Relaxed structures from a DFT study of Ti on Hf's site in a stack of monoclinic HfO2(010) between TiN(001) electrodes with 3.7 more O per nm²

They can include metastable forms and reference structures, such as a clean host or a free molecule. Learned potentials proposed many of the starting structures, and made any amorphous part.

A periodic cell (Hf55N60O120Ti61), relaxed in r2SCAN:
296
Lattice="10.59 0 0 3.6134 10.0883 0 -0.6001 1.0899 30.2853" pbc="T T T"
N 8.735 0.345 0.045
Ti 4.934 3.257 -0.001
N 4.655 1.201 0.103
N 11.121 2.055 0.1
N 7.003 2.882 0.106
N 2.913 3.743 0.067
N 9.374 4.535 0.12
N 11.775 6.208 0.08
N 7.64 7.082 0.099
N 3.506 7.963 0.067
N 9.997 8.744 0.139
N 5.894 9.652 0.095
N 5.287 5.428 0.161
N 6.703 0.779 2.127
N 2.587 1.628 2.119
N 9.066 2.456 2.123
N 4.952 3.299 2.124
N 11.439 4.139 2.121
N 3.219 5.837 2.117
N 9.69 6.646 2.124
N 5.581 7.528 2.113
N 12.05 8.336 2.111
N 7.948 9.186 2.148
N 3.827 10.038 2.109
Ti 8.756 0.349 2.162
Ti 4.649 1.184 2.184
Ti 11.12 2.046 2.162
Ti 7.009 2.89 2.19
Ti 2.896 3.734 2.175
Ti 9.38 4.546 2.186
N 7.323 4.98 2.154
Ti 5.28 5.417 2.2
Ti 11.752 6.227 2.185
Ti 7.632 7.088 2.196
Ti 3.518 7.95 2.177
Ti 9.995 8.752 2.192
Ti 5.889 9.625 2.177
Ti 5.576 7.517 4.248
Ti 12.048 8.351 4.242
N 8.754 0.355 4.276
Ti 6.704 0.771 4.284
N 4.643 1.197 4.276
Ti 2.581 1.624 4.271
N 11.12 2.039 4.273
Ti 9.071 2.447 4.262
N 7.012 2.873 4.286
Ti 4.952 3.294 4.25
N 2.898 3.725 4.265
Ti 11.437 4.133 4.295
N 9.378 4.551 4.278
Ti 7.322 4.965 4.311
N 5.266 5.403 4.276
Ti 3.213 5.829 4.255
N 11.743 6.242 4.269
Ti 9.681 6.654 4.266
N 7.63 7.08 4.273
N 3.518 7.932 4.262
N 9.999 8.759 4.284
Ti 7.947 9.189 4.299
N 5.887 9.61 4.266
Ti 3.827 10.037 4.283
Ti 5.264 5.393 6.348
Ti 11.736 6.258 6.35
Ti 3.507 7.931 6.346
Ti 8.76 0.34 6.389
N 6.701 0.765 6.437
Ti 4.638 1.209 6.371
N 2.581 1.617 6.423
Ti 0.529 2.048 6.386
N 9.071 2.445 6.442
Ti 7.011 2.854 6.383
N 4.953 3.293 6.404
Ti 2.904 3.732 6.35
N 11.437 4.15 6.426
Ti 9.378 4.538 6.369
N 7.317 4.958 6.437
N 3.205 5.833 6.396
N 9.676 6.651 6.422
Ti 7.617 7.069 6.354
N 5.572 7.501 6.405
N 12.045 8.345 6.412
Ti 10.003 8.753 6.376
N 7.944 9.184 6.429
Ti 5.886 9.596 6.358
N 3.832 10.025 6.427
N 4.63 1.192 8.447
N 2.905 3.74 8.408
N 5.261 5.399 8.445
N 11.703 6.281 8.441
N 7.594 7.066 8.409
N 3.507 7.943 8.373
N 5.888 9.603 8.449
N 8.767 0.33 8.459
Ti 2.547 1.584 8.546
N 0.552 2.051 8.499
N 7.013 2.827 8.479
N 9.397 4.528 8.474
N 9.986 8.74 8.482
Ti 6.736 0.805 8.583
Ti 11.477 4.228 8.572
Ti 7.287 4.895 8.568
Ti 3.245 5.896 8.601
Ti 9.622 6.609 8.567
Ti 5.645 7.489 8.611
Ti 7.946 9.223 8.556
Ti 3.814 9.921 8.595
Ti 9.162 2.458 8.655
Ti 4.857 3.303 8.651
Ti 11.976 8.311 8.731
O 3.186 6.272 10.375
O 4.842 3.214 10.457
O 11.774 4.295 10.527
O 7.322 4.524 10.493
O 9.258 6.658 10.469
O 5.635 7.636 10.48
O 8.137 9.322 10.525
O 6.99 0.853 10.591
O 2.345 1.532 10.567
O 9.402 2.207 10.59
O 11.707 8.515 10.61
O 3.637 9.684 10.588
Hf 0.742 2.528 11.415
Hf 6.487 2.731 11.395
Hf 9.784 8.383 11.434
Hf 12.464 10.398 11.629
Ti 4.43 8.181 11.659
Hf 3.55 0.481 11.874
Hf 2.55 5.326 11.968
Hf 8.101 5.635 11.972
O 5.115 1.55 12.546
O 4.182 6.626 12.684
O 10.308 1.426 12.771
O 9.566 6.84 12.848
O 5.664 9.203 12.762
O 11.005 9.274 12.936
O 7.702 1.718 13.003
O 1.156 3.952 12.99
O 6.546 4.123 12.954
O 9.122 4.296 13.026
O 3.014 9.054 12.998
O 3.763 4.175 13.077
O 8.348 9.206 13.058
O 2.372 1.591 13.184
O 12.184 6.54 13.211
O 6.874 6.645 13.164
Hf 5.254 5.437 13.963
Hf 10.572 5.469 14.032
Hf 9.755 10.545 14.018
Hf 4.427 10.455 14.058
Hf 7.924 3.246 14.442
Hf 2.592 3.198 14.496
Hf 7.097 8.216 14.465
Hf 12.348 8.239 14.451
O 6.243 2.145 15.149
O 5.384 7.156 15.146
O 0.935 2.061 15.236
O 10.719 7.145 15.244
O 4.061 4.567 15.543
O 9.35 4.563 15.54
O 3.198 9.591 15.525
O 5.881 9.601 15.51
O 8.527 9.623 15.531
O 11.152 9.643 15.541
O 1.392 4.574 15.566
O 6.702 4.598 15.555
O 3.596 2.081 15.863
O 8.856 2.093 15.855
O 2.738 7.133 15.863
O 8.03 7.146 15.872
Hf 5.272 3.189 16.602
Hf 10.551 3.167 16.614
Hf 4.426 8.193 16.596
Hf 9.728 8.232 16.615
Hf 2.666 5.444 17.045
Hf 7.134 10.486 17.035
Hf 12.411 10.494 17.048
Hf 7.961 5.441 17.054
O 5.217 1.466 17.738
O 4.371 6.503 17.744
O 10.485 1.464 17.759
O 9.652 6.514 17.758
O 1.229 4.052 18.088
O 6.528 4.057 18.087
O 3.037 9.089 18.149
O 5.689 9.098 18.058
O 10.985 9.107 18.08
O 3.877 4.047 18.155
O 9.166 4.051 18.163
O 8.332 9.097 18.156
O 2.564 1.46 18.487
O 7.855 1.471 18.499
O 7.012 6.508 18.494
O 12.312 6.505 18.496
Hf 5.304 5.431 19.2
Hf 10.597 5.438 19.199
Hf 4.466 10.473 19.187
Hf 9.759 10.489 19.2
Hf 2.6 3.171 19.626
Hf 7.897 3.181 19.642
Hf 7.059 8.223 19.624
Hf 12.354 8.22 19.632
O 0.894 2.097 20.331
O 6.183 2.11 20.338
O 5.347 7.148 20.326
O 10.642 7.151 20.33
O 1.377 4.549 20.749
O 4.029 4.561 20.669
O 9.328 4.564 20.681
O 3.194 9.603 20.665
O 5.834 9.598 20.728
O 8.483 9.612 20.665
O 11.13 9.606 20.74
O 6.674 4.561 20.759
O 3.532 2.107 21.083
O 8.853 2.106 21.069
O 2.702 7.138 21.072
O 7.997 7.149 21.071
Hf 5.23 3.178 21.791
Hf 10.542 3.162 21.784
Hf 4.394 8.206 21.771
Hf 9.695 8.213 21.782
Hf 2.634 5.423 22.223
Hf 7.94 5.46 22.23
Hf 7.084 10.475 22.213
Hf 12.395 10.493 22.22
O -0.111 1.474 22.973
O 5.144 1.499 22.965
O 4.323 6.506 22.957
O 9.623 6.526 22.969
O 1.212 4.013 23.29
O 3.841 4.027 23.299
O 6.493 4.05 23.306
O 9.169 4.074 23.323
O 3.001 9.091 23.287
O 5.649 9.066 23.251
O 8.299 9.097 23.261
O 10.965 9.086 23.264
O 7.806 1.52 23.586
O 1.633 6.506 23.592
O 6.958 6.512 23.639
O 2.503 1.417 23.679
Hf 9.774 10.477 24.322
Hf 5.283 5.432 24.37
Hf 10.602 5.413 24.384
Hf 4.427 10.398 24.379
Hf 2.618 3.104 24.809
Hf 7.931 3.215 24.8
Hf 7.101 8.234 24.818
Hf 12.374 8.184 24.804
O 5.483 7.019 25.64
O 10.765 7.116 25.64
O 6.403 1.961 25.68
O 8.582 9.536 25.729
O 1.053 1.823 25.824
O 4 4.469 25.772
O 3.248 9.331 25.797
O 11.2 9.697 25.838
O 1.353 4.348 25.893
O 9.366 4.574 25.865
O 5.815 9.522 25.853
O 9.035 2.094 26.041
O 6.694 4.461 26.047
O 2.775 6.802 25.989
O 8.203 7.086 26.033
O 3.654 2.032 26.292
Hf 9.774 8.367 26.834
Hf 5.226 3.148 26.945
Hf 4.252 7.985 26.859
Hf 10.5 3.143 27.198
Hf 7.958 1.05 27.418
Hf 2.539 5.255 27.391
Hf 8.135 5.583 27.367
Hf 5.937 10.88 27.398
O 9.892 1.259 28.242
O 11.182 5.048 28.218
O 6.328 2.013 28.276
O 1.715 2.596 28.26
O 8.705 3.748 28.269
O 4.145 4.279 28.314
O 5.028 9.099 28.335
O 11.083 9.354 28.296
O 6.521 6.012 28.373
O 3.066 6.965 28.368
O 9.113 7.237 28.364
O 7.525 10.326 28.38
Ti 10.935 5.251 30.121
Ti 6.615 6.094 30.187
Ti 5.015 8.695 30.248
Ti 11.398 9.364 30.248
Ti 7.454 10.264 30.189
Ti 3.145 11.109 30.16
Ti 6.13 1.914 30.275
Ti 1.953 2.665 30.259
Ti 8.494 3.623 30.256
Ti 2.678 6.985 30.27
Ti 9.057 7.657 30.27

A periodic cell (Hf55N60O120Ti61), relaxed in r2SCAN:
296
Lattice="10.59 0 0 3.6134 10.0883 0 -0.6001 1.0899 30.2853" pbc="T T T"
N 8.735 0.356 0.049
Ti 4.935 3.267 0.001
N 4.656 1.211 0.104
N 11.124 2.064 0.097
N 7.004 2.893 0.103
N 2.915 3.757 0.067
N 9.372 4.546 0.124
N 11.779 6.217 0.082
N 7.642 7.092 0.096
N 3.506 7.971 0.066
N 9.997 8.753 0.139
N 5.893 9.662 0.093
N 5.286 5.439 0.164
N 6.704 0.792 2.123
N 2.589 1.641 2.114
N 9.068 2.469 2.117
N 4.953 3.312 2.123
N 11.44 4.152 2.12
N 3.219 5.848 2.126
N 9.692 6.657 2.123
N 5.581 7.539 2.115
N 12.051 8.346 2.111
N 7.949 9.197 2.146
N 3.829 10.048 2.105
Ti 8.758 0.36 2.163
Ti 4.65 1.196 2.185
Ti 11.12 2.059 2.161
Ti 7.01 2.904 2.189
Ti 2.895 3.745 2.173
Ti 9.381 4.56 2.186
N 7.322 4.994 2.155
Ti 5.279 5.43 2.198
Ti 11.752 6.237 2.184
Ti 7.634 7.098 2.195
Ti 3.52 7.962 2.176
Ti 9.997 8.764 2.191
Ti 5.889 9.639 2.175
Ti 4.952 3.31 4.246
Ti 5.579 7.531 4.246
Ti 12.049 8.365 4.24
N 8.755 0.37 4.273
Ti 6.705 0.786 4.278
N 4.644 1.212 4.274
Ti 2.584 1.638 4.266
N 11.122 2.054 4.269
Ti 9.072 2.463 4.25
N 7.013 2.889 4.283
N 2.9 3.739 4.263
Ti 11.44 4.148 4.29
N 9.379 4.566 4.279
Ti 7.321 4.98 4.313
N 5.268 5.418 4.277
Ti 3.216 5.844 4.289
N 11.744 6.256 4.269
Ti 9.683 6.666 4.27
N 7.632 7.093 4.274
N 3.519 7.948 4.259
N 10 8.773 4.281
Ti 7.949 9.203 4.297
N 5.888 9.624 4.263
Ti 3.828 10.052 4.278
Ti 3.508 7.963 6.343
Ti 8.759 0.367 6.382
N 6.701 0.784 6.432
Ti 4.641 1.229 6.364
N 2.584 1.631 6.418
Ti 11.118 2.063 6.377
N 9.073 2.463 6.434
Ti 7.014 2.874 6.376
N 4.952 3.313 6.403
Ti 2.905 3.741 6.353
N 11.439 4.166 6.43
Ti 9.38 4.545 6.372
N 7.32 4.973 6.441
Ti 5.27 5.408 6.357
N 3.206 5.855 6.418
Ti 11.728 6.274 6.354
N 9.678 6.663 6.425
Ti 7.623 7.081 6.353
N 5.577 7.518 6.407
N 12.045 8.363 6.412
Ti 10.006 8.769 6.372
N 7.947 9.2 6.424
Ti 5.891 9.614 6.352
N 3.833 10.046 6.418
N 8.763 0.357 8.45
N 4.634 1.213 8.446
N 2.906 3.753 8.404
N 7.595 7.084 8.409
N 3.511 7.968 8.369
N 5.893 9.616 8.439
N 0.557 2.064 8.471
N 7.013 2.849 8.455
N 9.404 4.534 8.482
N 5.255 5.425 8.469
Ti 3.238 5.945 8.511
N 11.708 6.295 8.461
N 9.986 8.757 8.466
Ti 6.736 0.845 8.586
Ti 2.553 1.586 8.555
Ti 11.497 4.235 8.59
Ti 7.278 4.899 8.581
Ti 9.624 6.609 8.568
Ti 5.662 7.513 8.603
Ti 7.961 9.238 8.555
Ti 3.81 9.942 8.598
Ti 9.179 2.475 8.704
Ti 4.842 3.327 8.658
Ti 11.954 8.338 8.721
O 2.35 1.48 10.543
O 4.788 3.266 10.463
O 1.272 4.263 10.534
O 7.301 4.493 10.502
O 3.155 6.493 10.459
O 9.237 6.646 10.461
O 5.625 7.67 10.493
O 8.153 9.317 10.515
O 3.598 9.697 10.549
O 7 0.922 10.575
O 9.468 2.216 10.589
O 11.682 8.55 10.599
Hf 6.391 2.721 11.449
Ti 4.127 7.923 11.39
Hf 0.806 2.499 11.485
Hf 9.776 8.354 11.456
Hf 12.456 10.417 11.629
Hf 7.106 10.467 11.891
Hf 2.575 5.29 11.982
Hf 8.103 5.599 11.976
O 5.056 1.508 12.566
O 4.203 6.573 12.697
O 10.279 1.393 12.781
O 9.597 6.793 12.828
O 3.038 8.989 12.94
O 5.763 9.208 12.881
O 11.027 9.269 12.932
O 7.673 1.711 13.001
O 1.155 3.966 12.999
O 6.54 4.105 12.975
O 9.122 4.266 13.034
O 8.407 9.144 13.039
O 2.285 1.647 13.082
O 3.769 4.136 13.092
O 12.208 6.509 13.212
O 6.899 6.605 13.187
Hf 5.261 5.423 13.99
Hf 10.574 5.449 14.039
Hf 4.439 10.383 14.014
Hf 9.757 10.523 14.019
Hf 7.067 8.223 14.436
Hf 12.362 8.223 14.433
Hf 2.584 3.167 14.504
Hf 7.926 3.226 14.451
O 0.943 2.025 15.225
O 6.245 2.122 15.155
O 5.386 7.136 15.159
O 10.727 7.134 15.23
O 9.358 4.542 15.543
O 3.187 9.561 15.492
O 8.509 9.612 15.514
O 11.146 9.624 15.534
O 1.399 4.546 15.568
O 4.063 4.545 15.555
O 6.707 4.574 15.565
O 5.858 9.585 15.554
O 3.602 2.05 15.847
O 8.86 2.07 15.853
O 2.738 7.112 15.861
O 8.029 7.133 15.87
Hf 10.56 3.133 16.603
Hf 5.274 3.168 16.605
Hf 4.422 8.181 16.599
Hf 9.718 8.212 16.597
Hf 2.669 5.427 17.044
Hf 7.966 5.436 17.048
Hf 7.127 10.461 17.038
Hf 12.406 10.47 17.04
O 5.212 1.448 17.74
O 4.373 6.487 17.747
O 9.661 6.499 17.75
O 10.484 1.439 17.755
O 1.23 4.031 18.085
O 6.528 4.04 18.09
O 3.032 9.071 18.139
O 5.685 9.075 18.079
O 10.981 9.089 18.074
O 3.879 4.027 18.158
O 9.169 4.035 18.161
O 8.33 9.08 18.151
O 2.56 1.445 18.484
O 7.855 1.452 18.492
O 1.724 6.485 18.498
O 7.018 6.49 18.5
Hf 5.307 5.416 19.199
Hf 10.597 5.418 19.191
Hf 4.464 10.457 19.186
Hf 9.76 10.472 19.193
Hf 2.6 3.156 19.623
Hf 7.898 3.167 19.633
Hf 7.057 8.208 19.622
Hf 12.35 8.203 19.625
O 0.895 2.082 20.331
O 6.185 2.093 20.337
O 5.349 7.131 20.33
O 10.64 7.135 20.325
O 1.377 4.534 20.747
O 4.03 4.548 20.669
O 9.329 4.551 20.679
O 3.191 9.588 20.659
O 5.832 9.585 20.733
O 8.482 9.598 20.663
O 11.131 9.59 20.738
O 6.676 4.544 20.76
O 3.535 2.093 21.081
O 8.855 2.092 21.064
O 2.702 7.126 21.069
O 7.998 7.137 21.074
Hf 10.542 3.15 21.779
Hf 5.234 3.164 21.786
Hf 4.394 8.194 21.767
Hf 9.696 8.2 21.776
Hf 2.636 5.41 22.216
Hf 7.941 5.447 22.225
Hf 7.086 10.462 22.21
Hf 12.394 10.482 22.214
O -0.112 1.463 22.971
O 5.144 1.489 22.967
O 4.323 6.496 22.957
O 9.625 6.514 22.967
O 1.213 4.002 23.288
O 3.842 4.016 23.297
O 6.493 4.038 23.307
O 9.17 4.063 23.322
O 3.003 9.081 23.283
O 5.649 9.054 23.253
O 8.302 9.087 23.26
O 10.966 9.075 23.262
O 7.807 1.509 23.586
O 1.637 6.494 23.591
O 6.96 6.5 23.638
O 2.504 1.407 23.677
Hf 9.776 10.467 24.318
Hf 5.284 5.424 24.365
Hf 10.604 5.405 24.38
Hf 4.429 10.389 24.374
Hf 2.618 3.096 24.802
Hf 7.932 3.208 24.795
Hf 7.103 8.226 24.813
Hf 12.378 8.173 24.798
O 5.488 7.009 25.639
O 10.771 7.106 25.639
O 6.412 1.946 25.689
O 8.586 9.528 25.729
O 1.054 1.815 25.823
O 4 4.461 25.769
O 3.252 9.323 25.793
O 11.206 9.686 25.835
O 1.354 4.34 25.892
O 9.365 4.57 25.862
O 5.818 9.513 25.854
O 9.038 2.093 26.039
O 6.694 4.451 26.049
O 2.783 6.796 25.988
O 8.21 7.079 26.026
O 3.655 2.024 26.286
Hf 9.78 8.357 26.829
Hf 5.223 3.141 26.942
Hf 4.261 7.982 26.856
Hf 10.5 3.145 27.194
Hf 7.951 1.045 27.404
Hf 2.542 5.252 27.383
Hf 8.124 5.58 27.357
Hf 5.933 10.878 27.392
O 9.884 1.263 28.241
O 11.189 5.052 28.216
O 6.332 2.017 28.279
O 1.715 2.598 28.258
O 8.71 3.761 28.271
O 4.147 4.278 28.311
O 5.026 9.103 28.334
O 11.078 9.357 28.296
O 6.516 6.026 28.37
O 3.069 6.966 28.366
O 9.111 7.236 28.363
O 7.525 10.338 28.38
Ti 10.938 5.26 30.117
Ti 6.616 6.105 30.182
Ti 7.456 10.275 30.187
Ti 3.144 11.122 30.152
Ti 6.132 1.924 30.272
Ti 1.953 2.672 30.253
Ti 8.492 3.635 30.254
Ti 2.678 6.995 30.255
Ti 9.054 7.668 30.263
Ti 5.015 8.707 30.253
Ti 11.4 9.373 30.25

A periodic cell (Hf55N60O120Ti61), relaxed in r2SCAN:
296
Lattice="10.59 0 0 3.6134 10.0883 0 -0.6001 1.0899 30.2853" pbc="T T T"
N 8.726 0.351 0.045
Ti 4.924 3.261 0
N 4.644 1.208 0.106
N 11.113 2.061 0.107
N 6.997 2.886 0.108
N 2.906 3.745 0.068
N 9.365 4.538 0.121
N 11.766 6.212 0.08
N 7.631 7.088 0.1
N 3.498 7.968 0.068
N 9.989 8.749 0.14
N 5.886 9.656 0.099
N 5.278 5.433 0.161
N 6.692 0.785 2.129
N 2.576 1.634 2.126
N 9.058 2.461 2.13
N 4.943 3.304 2.126
N 11.429 4.144 2.126
N 3.208 5.841 2.117
N 9.679 6.651 2.123
N 5.571 7.534 2.113
N 12.041 8.341 2.111
N 7.938 9.192 2.149
N 3.817 10.045 2.112
Ti 8.745 0.356 2.163
Ti 4.64 1.19 2.186
Ti 11.109 2.053 2.162
Ti 6.998 2.895 2.192
Ti 2.886 3.739 2.176
Ti 9.371 4.55 2.187
N 7.313 4.986 2.154
Ti 5.269 5.423 2.2
Ti 11.742 6.233 2.184
Ti 7.622 7.093 2.198
Ti 3.509 7.954 2.178
Ti 9.984 8.757 2.194
Ti 5.878 9.632 2.181
Ti 12.037 8.358 4.241
N 8.743 0.362 4.279
Ti 6.692 0.778 4.282
N 4.631 1.203 4.282
Ti 2.568 1.632 4.285
N 11.109 2.046 4.282
Ti 9.059 2.453 4.281
N 7 2.88 4.289
Ti 4.941 3.298 4.252
N 2.887 3.731 4.271
Ti 11.426 4.137 4.302
N 9.367 4.558 4.277
Ti 7.31 4.971 4.307
N 5.255 5.409 4.276
Ti 3.203 5.835 4.253
N 11.731 6.248 4.266
Ti 9.67 6.66 4.264
N 7.618 7.087 4.272
Ti 5.564 7.524 4.251
N 3.507 7.939 4.262
N 9.987 8.766 4.284
Ti 7.934 9.197 4.297
N 5.874 9.617 4.272
Ti 3.816 10.046 4.282
Ti 5.252 5.398 6.346
Ti 11.726 6.268 6.345
Ti 3.498 7.941 6.345
Ti 8.748 0.342 6.393
N 6.687 0.77 6.439
Ti 4.618 1.214 6.381
N 2.567 1.627 6.439
Ti 11.109 2.056 6.407
N 9.056 2.453 6.447
Ti 6.992 2.858 6.386
N 4.941 3.298 6.408
Ti 2.897 3.735 6.36
N 11.425 4.157 6.425
Ti 9.36 4.553 6.367
N 7.303 4.965 6.435
N 3.194 5.839 6.392
N 9.663 6.661 6.416
Ti 7.602 7.08 6.35
N 5.559 7.509 6.403
N 12.032 8.352 6.408
Ti 9.987 8.762 6.372
N 7.928 9.191 6.433
Ti 5.874 9.608 6.364
N 3.819 10.036 6.432
N 8.754 0.331 8.449
N 2.896 3.75 8.418
N 5.25 5.405 8.439
N 11.692 6.296 8.429
N 7.58 7.072 8.405
N 3.494 7.948 8.374
N 4.617 1.194 8.461
N 6.993 2.829 8.499
N 9.378 4.546 8.461
N 9.973 8.746 8.482
N 5.873 9.616 8.456
Ti 6.716 0.788 8.594
Ti 2.534 1.6 8.563
N 0.53 2.075 8.592
Ti 9.118 2.47 8.608
Ti 11.453 4.255 8.552
Ti 7.274 4.921 8.571
Ti 3.236 5.894 8.602
Ti 9.608 6.625 8.564
Ti 5.625 7.494 8.611
Ti 7.927 9.226 8.576
Ti 3.801 9.926 8.614
Ti 4.861 3.306 8.67
Ti 11.973 8.312 8.724
O 3.185 6.243 10.368
O 4.891 3.218 10.468
O 11.723 4.365 10.507
O 7.329 4.566 10.478
O 9.254 6.671 10.457
O 5.617 7.633 10.467
O 8.116 9.305 10.525
O 6.965 0.783 10.586
O 2.33 1.584 10.63
O 9.237 2.232 10.592
O 11.721 8.5 10.603
O 3.629 9.697 10.573
Hf 0.617 2.562 11.243
Hf 6.578 2.717 11.349
Hf 9.787 8.393 11.423
Hf 12.465 10.365 11.636
Ti 4.44 8.178 11.677
Hf 3.578 0.517 11.881
Hf 2.565 5.283 11.962
Hf 8.129 5.634 11.975
O 5.193 1.54 12.501
O 10.415 1.409 12.687
O 4.205 6.61 12.67
O 5.672 9.181 12.747
O 9.606 6.824 12.829
O 1.199 3.885 12.944
O 6.587 4.107 12.931
O 11.021 9.256 12.931
O 7.758 1.693 13.003
O 9.159 4.274 13.005
O 3.019 9.048 12.987
O 8.37 9.201 13.048
O 3.798 4.154 13.077
O 12.221 6.504 13.215
O 6.902 6.637 13.166
O 2.569 1.455 13.382
Hf 5.281 5.421 13.954
Hf 10.605 5.441 14.017
Hf 9.771 10.54 14.006
Hf 4.463 10.463 14.053
Hf 7.941 3.241 14.432
Hf 12.363 8.223 14.447
Hf 2.622 3.179 14.492
Hf 7.106 8.223 14.457
O 6.241 2.148 15.125
O 5.393 7.15 15.13
O 0.92 2.073 15.207
O 10.727 7.133 15.225
O 4.081 4.565 15.537
O 6.719 4.595 15.544
O 9.361 4.558 15.523
O 3.215 9.585 15.511
O 5.888 9.584 15.53
O 8.537 9.628 15.523
O 11.168 9.632 15.534
O 1.404 4.569 15.555
O 3.583 2.107 15.931
O 8.856 2.091 15.86
O 2.748 7.129 15.866
O 8.039 7.15 15.868
Hf 5.287 3.183 16.604
Hf 10.562 3.166 16.608
Hf 4.443 8.189 16.589
Hf 9.743 8.227 16.601
Hf 2.683 5.434 17.037
Hf 7.975 5.441 17.045
Hf 7.149 10.479 17.04
Hf 12.428 10.486 17.041
O 5.249 1.452 17.729
O 10.512 1.455 17.742
O 4.391 6.495 17.735
O 9.672 6.506 17.743
O 1.245 4.044 18.081
O 6.545 4.053 18.082
O 3.053 9.083 18.145
O 5.703 9.09 18.064
O 11.002 9.099 18.072
O 3.895 4.044 18.159
O 9.18 4.048 18.156
O 8.352 9.088 18.154
O 2.59 1.444 18.508
O 7.881 1.459 18.504
O 1.74 6.495 18.494
O 7.031 6.502 18.493
Hf 5.318 5.428 19.197
Hf 10.611 5.434 19.192
Hf 4.479 10.468 19.185
Hf 9.778 10.479 19.197
Hf 2.613 3.167 19.624
Hf 7.91 3.177 19.636
Hf 7.071 8.22 19.62
Hf 12.368 8.214 19.625
O 0.899 2.097 20.324
O 6.192 2.107 20.331
O 5.357 7.144 20.323
O 10.65 7.148 20.321
O 1.387 4.546 20.747
O 4.041 4.559 20.669
O 9.339 4.561 20.675
O 3.204 9.6 20.661
O 5.844 9.594 20.731
O 8.494 9.609 20.663
O 11.143 9.599 20.738
O 6.686 4.556 20.757
O 3.539 2.107 21.089
O 8.86 2.106 21.072
O 2.712 7.135 21.07
O 8.007 7.147 21.071
Hf 5.242 3.173 21.787
Hf 10.551 3.159 21.779
Hf 4.404 8.202 21.767
Hf 9.705 8.209 21.777
Hf 2.644 5.42 22.219
Hf 7.949 5.457 22.226
Hf 7.094 10.472 22.211
Hf 12.404 10.49 22.217
O -0.1 1.47 22.969
O 5.156 1.494 22.962
O 4.332 6.503 22.955
O 9.633 6.522 22.965
O 1.22 4.009 23.289
O 3.849 4.024 23.299
O 6.5 4.046 23.305
O 9.176 4.071 23.322
O 3.01 9.087 23.285
O 5.657 9.062 23.252
O 8.309 9.093 23.261
O 10.973 9.082 23.263
O 7.816 1.515 23.589
O 1.641 6.502 23.591
O 6.967 6.508 23.638
O 2.514 1.412 23.682
Hf 9.782 10.474 24.321
Hf 5.29 5.429 24.368
Hf 10.608 5.41 24.383
Hf 4.434 10.394 24.376
Hf 2.622 3.104 24.805
Hf 7.935 3.214 24.797
Hf 7.106 8.233 24.814
Hf 12.379 8.182 24.8
O 5.488 7.017 25.637
O 10.77 7.114 25.638
O 6.404 1.96 25.679
O 8.587 9.534 25.729
O 1.053 1.821 25.823
O 4.003 4.468 25.771
O 3.254 9.328 25.794
O 11.206 9.694 25.84
O 1.355 4.345 25.893
O 9.367 4.573 25.864
O 5.82 9.519 25.855
O 9.034 2.094 26.044
O 6.696 4.46 26.047
O 2.781 6.8 25.988
O 8.209 7.084 26.029
O 3.653 2.032 26.294
Hf 9.779 8.364 26.831
Hf 5.226 3.148 26.945
Hf 4.256 7.982 26.857
Hf 10.498 3.143 27.196
Hf 7.956 1.052 27.42
Hf 2.538 5.256 27.389
Hf 8.128 5.584 27.363
Hf 5.934 10.883 27.393
O 9.886 1.264 28.246
O 11.179 5.049 28.218
O 6.324 2.015 28.278
O 1.709 2.596 28.263
O 8.701 3.753 28.27
O 4.142 4.28 28.313
O 5.023 9.102 28.336
O 11.078 9.356 28.298
O 6.516 6.018 28.372
O 3.06 6.967 28.368
O 9.107 7.241 28.365
O 7.52 10.332 28.383
Ti 10.928 5.255 30.12
Ti 6.606 6.099 30.186
Ti 5.008 8.701 30.244
Ti 11.389 9.368 30.249
Ti 7.444 10.269 30.191
Ti 3.135 11.114 30.168
Ti 6.124 1.918 30.278
Ti 1.948 2.668 30.258
Ti 8.484 3.63 30.251
Ti 2.67 6.991 30.269
Ti 9.049 7.662 30.267
